Relaxed surfaces of OCd2F2 (P-3m1)

Miller indices refer to the conventional cell with roughly a = 3.4 Å, c = 6.9 Å. A slab's termination, or an adsorbate's site, needn't be the most stable one. Unless it was free, the lattice is the bulk crystal's, which may come from another functional.

A (0001) slab (6 Cd, 6 F and 3 O atoms), relaxed in r2SCAN+rVV10:
15
Lattice="3.4917 0 0 -1.7459 3.0239 0 0 0 31.1355" pbc="T T F"
F 0 2.016 7.196
Cd 1.746 1.008 8.193
O 0 0 9.464
Cd 0 2.016 10.734
F 1.746 1.008 11.696
F 0 2.016 13.337
Cd 1.746 1.008 14.299
O 0 0 15.568
Cd 0 2.016 16.836
F 1.746 1.008 17.799
F 0 2.016 19.439
Cd 1.746 1.008 20.402
O 0 0 21.672
Cd 0 2.016 22.942
F 1.746 1.008 23.94

A (0001) slab (8 Cd, 8 F and 4 O atoms), relaxed in r2SCAN+rVV10 with the first 6 atoms held:
20
Lattice="3.4917 0 0 -1.7459 3.0239 0 0 0 37.2887" pbc="T T F"
O 0 0 15.568
Cd 0 2.016 16.835
F 1.746 1.008 17.792
F 0 2.016 19.496
Cd 1.746 1.008 20.454
O 0 0 21.721
F 0 2.016 7.196
Cd 1.746 1.008 8.193
O 0 0 9.464
Cd 0 2.016 10.734
F 1.746 1.008 11.696
F 0 2.016 13.337
Cd 1.746 1.008 14.299
Cd 0 2.016 22.99
F 1.746 1.008 23.952
F 0 2.016 25.592
Cd 1.746 1.008 26.555
O 0 0 27.825
Cd 0 2.016 29.095
F 1.746 1.008 30.093
